Relaxed point defects in Zn2GaO2N (Cmc21)

Each is one defect in a periodic cell, named by the atoms that it adds and removes. Nearby atoms may have rearranged, and its site needn't be the most stable one. Unless it was free, the lattice is the bulk crystal's, which may come from another functional.

Ga in place of one N atom (Ga13N11O24Zn24, charge +5, atomic moments summing to 0.6 μB), loosely relaxed in r2SCAN+rVV10:
72
Lattice="-9.5863 0 0 -4.7932 -8.3554 0 0 0 10.391" pbc="T T T"
Zn -4.79 -6.439 0.018
Ga -6.373 -3.763 0.041
Ga -3.208 -3.756 0.039
Zn -7.965 -1 0.08
Zn -1.612 -1 0.092
Zn -4.79 -0.917 0.071
Ga -9.585 -5.65 0.828
N -6.401 -3.772 1.944
N -3.18 -3.767 1.943
O -4.797 -6.424 2.011
O -11.009 -6.346 1.998
O -8.176 -6.342 2.004
O -7.965 -0.903 2.031
O -4.793 -0.887 2.024
O -1.626 -0.897 2.039
Zn -12.747 -7.379 2.567
Zn -6.434 -7.374 2.573
Ga -4.79 -4.592 2.632
Zn -6.355 -1.918 2.631
Zn -3.236 -1.916 2.636
Ga -11.331 -4.602 2.779
Ga -7.836 -4.603 2.784
Zn -9.588 -1.571 2.764
Zn -9.597 -7.566 2.911
O -12.754 -7.415 4.53
O -6.416 -7.412 4.534
N -4.789 -4.549 4.524
N -7.999 -4.55 4.639
N -11.167 -4.55 4.635
O -6.348 -1.917 4.617
O -3.221 -1.914 4.622
O -9.581 -1.913 4.663
O -9.586 -7.455 4.812
Zn -4.789 -6.422 5.104
Zn -11.21 -6.444 5.244
Zn -7.963 -6.446 5.244
Ga -6.343 -3.718 5.242
Ga -3.233 -3.716 5.239
Zn -7.913 -0.894 5.166
Zn -1.656 -0.89 5.169
Ga -9.583 -3.711 5.3
Zn -4.785 -0.979 5.368
O -4.8 -6.398 7.122
N -3.22 -3.765 7.15
O -7.93 -0.933 7.121
O -1.66 -0.931 7.124
N -6.371 -3.77 7.153
O -11.222 -6.472 7.31
O -7.967 -6.478 7.311
N -9.587 -3.767 7.31
O -4.797 -0.924 7.336
Zn -9.589 -1.742 7.604
Zn -12.907 -7.491 7.708
Zn -6.278 -7.489 7.707
Ga -11.271 -4.636 7.713
Ga -7.906 -4.642 7.714
Zn -9.599 -7.45 7.768
Ga -4.793 -4.606 7.819
Zn -6.399 -1.929 7.846
Zn -3.195 -1.926 7.846
Ga -9.582 -3.587 9.533
O -12.947 -7.593 9.707
O -6.217 -7.598 9.708
N -4.79 -4.599 9.739
O -9.587 -1.817 9.721
Zn -7.708 -6.576 9.846
N -11.136 -4.637 9.79
N -8.033 -4.647 9.795
Zn -11.466 -6.56 9.854
O -6.378 -1.942 9.852
O -3.201 -1.935 9.852
O -9.588 -7.269 9.974

Ga in place of one N atom (Ga13N11O24Zn24, charge -1, atomic moments summing to 0.8 μB), loosely relaxed in r2SCAN+rVV10:
72
Lattice="-9.5863 0 0 -4.7932 -8.3554 0 0 0 10.391" pbc="T T T"
Zn -8.049 -0.994 0.049
Zn -4.769 -0.989 0.054
Zn -1.489 -1.003 0.074
Ga -9.649 -3.297 1.835
N -6.391 -3.827 1.877
N -3.226 -3.83 1.882
O -11.163 -6.467 1.994
O -8.036 -6.456 1.979
O -4.799 -6.415 2
O -4.802 -0.975 2.016
O -7.913 -0.776 2.011
O -1.744 -0.696 2.006
Zn -6.441 -1.96 2.53
Zn -3.141 -1.955 2.527
Zn -9.587 -7.492 2.613
Zn -12.776 -7.331 2.626
Ga -7.981 -4.657 2.613
Ga -4.811 -4.588 2.579
Zn -6.429 -7.277 2.661
Ga -11.274 -4.684 2.673
Zn -9.642 -1.358 2.923
N -7.958 -4.625 4.537
N -4.793 -4.602 4.487
O -9.586 -7.504 4.594
O -12.791 -7.446 4.593
O -6.376 -7.438 4.622
N -11.22 -4.636 4.576
O -6.369 -1.953 4.561
O -3.203 -1.957 4.565
O -9.578 -1.817 4.882
Ga -9.583 -3.755 5.098
Zn -11.165 -6.491 5.197
Zn -8.01 -6.474 5.184
Zn -4.783 -6.44 5.222
Ga -6.373 -3.778 5.168
Ga -3.22 -3.775 5.186
Zn -4.783 -0.983 5.238
Zn -7.867 -0.905 5.26
Zn -1.706 -0.905 5.262
N -9.584 -3.835 7.027
N -6.366 -3.788 7.068
N -3.216 -3.791 7.083
O -11.182 -6.505 7.184
O -7.993 -6.505 7.174
O -4.791 -6.46 7.226
O -7.91 -0.886 7.198
O -4.788 -0.947 7.206
O -1.666 -0.893 7.2
Zn -9.582 -1.912 7.534
Ga -11.195 -4.642 7.674
Ga -7.968 -4.644 7.663
Zn -9.586 -7.467 7.85
Ga -4.794 -4.609 7.787
Zn -6.389 -1.959 7.813
Zn -3.193 -1.959 7.82
Zn -12.783 -7.438 7.894
Zn -6.394 -7.441 7.885
N -7.938 -4.649 9.55
O -9.561 -1.824 9.485
N -11.198 -4.64 9.565
N -4.781 -4.593 9.691
O -12.765 -7.469 9.847
O -9.578 -7.503 9.813
O -6.381 -7.482 9.832
O -6.393 -1.953 9.817
O -3.155 -1.956 9.821
Ga -9.556 -3.737 10.055
Zn -4.789 -6.453 10.367
Zn -11.152 -6.436 10.367
Zn -7.989 -6.448 10.364
Ga -6.409 -3.812 10.35
Ga -3.15 -3.813 10.353

Ga in place of one Zn atom (Ga13N12O24Zn23, charge +1), loosely relaxed in r2SCAN+rVV10:
72
Lattice="-9.5863 0 0 -4.7932 -8.3554 0 0 0 10.391" pbc="T T T"
Zn -1.59 -0.95 0.04
Zn -7.975 -0.949 0.038
Zn -4.784 -0.936 0.05
O -4.797 -6.434 1.888
N -9.588 -3.777 1.893
N -6.391 -3.779 1.892
N -3.197 -3.778 1.893
O -11.195 -6.434 1.99
O -7.989 -6.433 1.99
O -7.991 -0.897 1.998
O -4.793 -0.905 2.013
O -1.594 -0.894 2.001
Zn -12.772 -7.426 2.642
Zn -9.594 -7.419 2.635
Zn -6.414 -7.422 2.646
Ga -11.182 -4.588 2.579
Ga -7.993 -4.587 2.578
Ga -4.794 -4.565 2.579
Zn -9.588 -1.925 2.588
Zn -6.395 -1.921 2.587
Zn -3.193 -1.92 2.588
N -11.181 -4.571 4.491
N -7.985 -4.571 4.49
N -4.79 -4.58 4.485
O -12.784 -7.447 4.603
O -9.584 -7.447 4.605
O -6.384 -7.446 4.605
O -9.578 -1.915 4.6
O -6.383 -1.921 4.6
O -3.184 -1.921 4.601
Zn -11.177 -6.424 5.172
Zn -7.99 -6.423 5.172
Zn -4.789 -6.427 5.177
Ga -9.582 -3.76 5.173
Ga -6.388 -3.763 5.175
Ga -3.19 -3.763 5.175
Zn -7.978 -0.937 5.236
Zn -4.782 -0.934 5.229
Zn -1.588 -0.936 5.238
N -9.588 -3.78 7.089
N -6.387 -3.787 7.096
N -3.202 -3.787 7.097
O -11.19 -6.435 7.202
O -7.993 -6.434 7.202
O -4.798 -6.44 7.211
O -7.985 -0.903 7.218
O -4.792 -0.906 7.203
O -1.599 -0.902 7.22
Zn -12.778 -7.421 7.797
Zn -9.592 -7.424 7.815
Zn -6.408 -7.419 7.799
Ga -11.182 -4.589 7.768
Ga -7.992 -4.587 7.767
Ga -4.795 -4.596 7.76
Zn -9.587 -1.929 7.77
Zn -6.385 -1.928 7.762
Zn -3.202 -1.928 7.765
N -11.182 -4.573 9.684
N -7.985 -4.572 9.683
N -4.791 -4.649 9.715
O -9.585 -7.455 9.796
O -12.864 -7.399 9.831
O -6.306 -7.399 9.832
O -9.577 -1.91 9.791
O -6.378 -1.923 9.789
O -3.192 -1.923 9.791
Zn -11.158 -6.418 10.374
Zn -8.011 -6.418 10.374
Ga -4.792 -6.434 10.373
Ga -9.583 -3.757 10.371
Ga -6.404 -3.754 10.375
Ga -3.175 -3.755 10.377

O in place of one N atom (Ga26N25O53Zn52, charge +1), relaxed in r2SCAN+rVV10:
156
Lattice="7.9886 -8.3554 -5.1955 7.9886 8.3554 -5.1955 12.7817 0 5.1955" pbc="T T T"
O 14.378 -0.927 -8.389
O 17.579 -0.929 -8.388
O 15.979 1.905 -8.389
Zn 12.761 -1.917 -7.8
Zn 15.978 -1.835 -7.774
Zn 14.377 0.932 -7.759
Zn 17.583 0.931 -7.761
Ga 12.785 3.757 -7.813
N 11.192 -4.57 -5.9
N 14.393 -4.57 -5.908
N 9.589 3.775 -5.873
N 12.784 3.776 -5.896
N 15.98 3.774 -5.895
O 9.59 -1.924 -5.789
O 12.79 -1.92 -5.789
O 15.976 -1.931 -5.802
O 19.169 -1.921 -5.791
O 22.363 -1.926 -5.796
O 11.19 0.894 -5.777
O 14.383 0.896 -5.786
O 17.573 0.894 -5.787
O 20.77 0.904 -5.772
O 23.963 0.904 -5.776
O 11.194 6.435 -5.789
Zn 11.193 -6.423 -5.212
Ga 9.587 -3.767 -5.213
Ga 12.783 -3.76 -5.209
Ga 15.975 -3.764 -5.197
Ga 19.172 -3.761 -5.213
Zn 7.988 -0.954 -5.155
Zn 20.774 -0.937 -5.156
Zn 23.956 -0.938 -5.163
Zn 9.591 1.902 -5.232
Zn 12.787 1.922 -5.214
Zn 15.979 1.921 -5.21
Zn 19.167 1.918 -5.208
Zn 22.369 1.924 -5.205
Ga 11.197 4.596 -5.223
Ga 14.383 4.588 -5.217
Zn 9.61 7.43 -5.172
Zn 11.185 -0.948 -5.149
Zn 14.378 -0.932 -5.138
Zn 17.579 -0.935 -5.144
N 6.394 -3.788 -3.296
N 9.589 -3.789 -3.297
N 12.784 -3.784 -3.298
N 15.976 -3.776 -3.293
N 19.171 -3.782 -3.303
N 22.372 -3.778 -3.301
O 7.988 4.556 -3.308
N 11.17 4.587 -3.306
N 14.374 4.573 -3.299
N 17.578 4.571 -3.294
N 20.77 4.58 -3.277
O 11.186 -6.44 -3.194
O 14.383 -6.428 -3.19
O 17.571 -6.429 -3.193
O 7.992 -0.911 -3.182
O 11.181 -0.911 -3.177
O 14.376 -0.901 -3.173
O 17.567 -0.906 -3.177
O 20.765 -0.908 -3.183
O 23.961 -0.904 -3.188
O 6.416 1.935 -3.197
O 9.565 1.933 -3.201
O 12.768 1.924 -3.193
O 15.969 1.92 -3.19
O 19.167 1.918 -3.181
O 22.363 1.92 -3.179
O 25.563 1.912 -3.192
O 12.787 7.461 -3.18
Zn 15.977 -7.417 -2.552
Ga 7.991 -4.602 -2.616
Ga 11.185 -4.597 -2.61
Ga 14.379 -4.589 -2.605
Ga 17.575 -4.588 -2.61
Ga 20.771 -4.591 -2.618
Zn 6.397 -1.934 -2.609
Zn 9.586 -1.938 -2.606
Zn 12.782 -1.931 -2.603
Zn 15.97 -1.922 -2.596
Zn 19.169 -1.927 -2.612
Zn 22.362 -1.923 -2.611
Zn 4.798 0.929 -2.562
Zn 11.181 0.926 -2.564
Zn 14.369 0.943 -2.551
Zn 17.563 0.936 -2.552
Zn 20.764 0.927 -2.559
Zn 23.964 0.934 -2.557
Ga 6.328 3.729 -2.599
Ga 9.645 3.725 -2.599
Ga 12.781 3.763 -2.617
Ga 15.975 3.763 -2.618
Ga 19.17 3.758 -2.616
Ga 22.371 3.76 -2.614
Zn 11.209 6.437 -2.605
Zn 14.383 6.429 -2.618
Zn 17.576 6.43 -2.623
Zn 12.787 -7.408 -2.549
Zn 7.991 0.912 -2.546
N 11.188 -4.58 -0.693
N 14.379 -4.574 -0.689
N 17.574 -4.574 -0.698
N 20.772 -4.575 -0.704
N 9.571 3.784 -0.711
N 12.775 3.779 -0.703
N 15.974 3.777 -0.701
N 19.171 3.776 -0.678
O 19.173 -7.448 -0.586
O 6.393 -1.923 -0.592
O 9.59 -1.923 -0.588
O 12.779 -1.922 -0.584
O 15.975 -1.922 -0.582
O 19.172 -1.926 -0.596
O 1.604 0.91 -0.584
O 4.801 0.91 -0.59
O 7.986 0.902 -0.581
O 11.174 0.91 -0.591
O 14.375 0.899 -0.578
O 17.573 0.899 -0.577
O 20.771 0.892 -0.582
O 17.569 6.433 -0.6
O 20.771 6.43 -0.553
Ga 20.771 4.592 -0.094
Zn 17.571 -6.429 -0.018
Zn 20.772 -6.426 -0.019
Ga 9.587 -3.769 -0.018
Ga 12.78 -3.763 -0.006
Ga 15.978 -3.765 -0.009
Ga 19.175 -3.768 -0.016
Zn 4.805 -0.928 0.044
Zn 7.991 -0.943 0.046
Zn 11.185 -0.93 0.043
Zn 14.378 -0.941 0.05
Zn 17.579 -0.947 0.041
Zn 6.393 1.922 -0.004
Zn 9.582 1.919 -0.007
Zn 12.779 1.921 -0.017
Zn 15.972 1.921 -0.02
Zn 19.175 1.905 -0.032
Ga 14.375 4.59 -0.02
Ga 17.562 4.597 -0.028
Zn 19.152 7.43 0.023
N 15.977 -3.784 1.908
N 17.586 4.589 1.888
O 7.99 -0.902 2.017
O 11.188 -0.898 2.022
O 14.383 -0.902 2.029
O 17.585 -0.906 2.015
O 12.786 1.922 2.001
O 15.993 1.926 2.003
Zn 12.782 -1.912 2.585
Zn 15.985 -1.924 2.581
Zn 11.182 0.949 2.635
Zn 14.387 0.947 2.636
Ga 15.974 3.767 2.578

N in place of one O atom (Ga26N27O51Zn52, charge -1), relaxed in r2SCAN+rVV10:
156
Lattice="7.9886 -8.3554 -5.1955 7.9886 8.3554 -5.1955 12.7817 0 5.1955" pbc="T T T"
O 14.349 -0.924 -8.369
O 17.601 -0.925 -8.367
N 15.975 1.903 -8.399
Zn 12.764 -1.927 -7.809
Zn 15.975 -1.903 -7.82
Zn 14.429 0.964 -7.777
Zn 17.514 0.961 -7.768
Ga 12.795 3.763 -7.828
N 11.179 -4.586 -5.903
N 14.378 -4.579 -5.904
N 9.586 3.785 -5.902
N 12.784 3.786 -5.907
N 15.98 3.807 -5.892
O 9.583 -1.924 -5.8
O 12.77 -1.933 -5.789
O 15.974 -1.927 -5.793
O 19.181 -1.927 -5.791
O 22.376 -1.921 -5.798
O 11.17 0.899 -5.775
O 14.354 0.89 -5.761
O 17.595 0.891 -5.755
O 20.781 0.902 -5.775
O 23.971 0.908 -5.781
O 11.177 6.44 -5.795
Zn 15.972 1.924 -5.273
Zn 11.155 -6.441 -5.198
Ga 9.576 -3.775 -5.212
Ga 12.775 -3.777 -5.217
Ga 15.975 -3.767 -5.223
Ga 19.176 -3.77 -5.225
Zn 7.987 -0.948 -5.158
Zn 11.178 -0.946 -5.156
Zn 14.373 -0.944 -5.166
Zn 17.575 -0.943 -5.163
Zn 20.777 -0.94 -5.161
Zn 23.975 -0.932 -5.162
Zn 9.579 1.931 -5.219
Zn 12.78 1.929 -5.231
Zn 19.171 1.924 -5.222
Zn 22.375 1.923 -5.209
Ga 11.188 4.597 -5.227
Ga 14.383 4.599 -5.227
Zn 7.988 -6.438 -5.141
Zn 9.58 7.44 -5.138
N 6.392 -3.752 -3.302
N 9.591 -3.756 -3.301
N 12.784 -3.787 -3.303
N 15.977 -3.786 -3.308
N 19.169 -3.786 -3.313
N 22.372 -3.785 -3.314
N 7.986 4.583 -3.305
N 11.189 4.576 -3.311
N 14.383 4.578 -3.307
N 17.581 4.579 -3.304
N 20.772 4.582 -3.303
O 11.211 -6.44 -3.188
O 14.391 -6.437 -3.194
O 17.576 -6.432 -3.212
O 7.988 -0.887 -3.186
O 11.188 -0.898 -3.183
O 14.381 -0.916 -3.186
O 17.573 -0.91 -3.183
O 20.766 -0.907 -3.187
O 23.949 -0.905 -3.188
O 6.383 1.926 -3.199
O 9.582 1.93 -3.199
O 12.781 1.923 -3.202
O 15.979 1.924 -3.217
O 19.178 1.925 -3.193
O 22.357 1.921 -3.19
O 25.529 1.92 -3.194
O 12.798 7.455 -3.181
Zn 12.785 -7.413 -2.555
Zn 15.989 -7.412 -2.555
Ga 7.991 -4.657 -2.638
Ga 11.173 -4.598 -2.625
Ga 14.379 -4.594 -2.618
Ga 17.575 -4.594 -2.621
Ga 20.771 -4.594 -2.631
Zn 6.394 -1.918 -2.616
Zn 9.58 -1.922 -2.62
Zn 12.78 -1.934 -2.625
Zn 15.978 -1.935 -2.621
Zn 19.17 -1.934 -2.622
Zn 22.361 -1.936 -2.619
Zn 4.782 0.942 -2.559
Zn 7.983 0.95 -2.563
Zn 11.183 0.943 -2.575
Zn 14.386 0.936 -2.594
Zn 17.572 0.941 -2.584
Zn 20.764 0.931 -2.558
Zn 23.961 0.935 -2.556
Ga 6.388 3.773 -2.624
Ga 9.587 3.778 -2.628
Ga 12.785 3.765 -2.632
Ga 15.982 3.761 -2.634
Ga 19.176 3.767 -2.621
Ga 22.369 3.768 -2.623
Zn 11.201 6.43 -2.616
Zn 14.39 6.429 -2.623
Zn 17.589 6.43 -2.616
N 11.187 -4.574 -0.705
N 14.382 -4.577 -0.702
N 17.579 -4.578 -0.707
N 20.771 -4.578 -0.729
N 9.587 3.783 -0.713
N 12.786 3.782 -0.718
N 15.982 3.778 -0.715
N 19.175 3.782 -0.704
O 19.162 -7.46 -0.634
O 6.386 -1.903 -0.594
O 9.589 -1.907 -0.599
O 12.783 -1.922 -0.606
O 15.983 -1.924 -0.603
O 19.174 -1.922 -0.608
O 1.605 0.893 -0.632
O 4.786 0.907 -0.587
O 7.985 0.907 -0.588
O 11.184 0.909 -0.599
O 14.382 0.899 -0.612
O 17.579 0.901 -0.603
O 20.767 0.898 -0.584
O 17.58 6.436 -0.598
O 20.768 6.441 -0.595
Zn 17.602 -6.436 -0.01
Ga 9.588 -3.758 -0.028
Ga 12.781 -3.765 -0.024
Ga 15.983 -3.769 -0.021
Ga 19.185 -3.773 -0.018
Zn 4.783 -0.932 0.042
Zn 7.99 -0.936 0.04
Zn 11.19 -0.932 0.026
Zn 14.383 -0.94 0.02
Zn 17.583 -0.941 0.032
Zn 6.381 1.923 -0.018
Zn 9.586 1.929 -0.03
Zn 12.789 1.927 -0.042
Zn 15.979 1.92 -0.038
Zn 19.173 1.926 -0.025
Ga 14.385 4.587 -0.032
Ga 17.574 4.593 -0.024
Ga 20.771 4.599 -0.024
Zn 19.176 7.443 0.055
N 15.978 -3.777 1.893
N 17.569 4.572 1.89
O 8.001 -0.899 2.014
O 11.191 -0.903 1.995
O 14.38 -0.908 1.99
O 17.571 -0.893 2.005
O 12.785 1.923 1.968
O 15.976 1.921 1.978
Zn 12.783 -1.918 2.584
Zn 15.977 -1.922 2.579
Zn 11.192 0.945 2.614
Zn 14.375 0.938 2.616
Ga 15.974 3.758 2.574
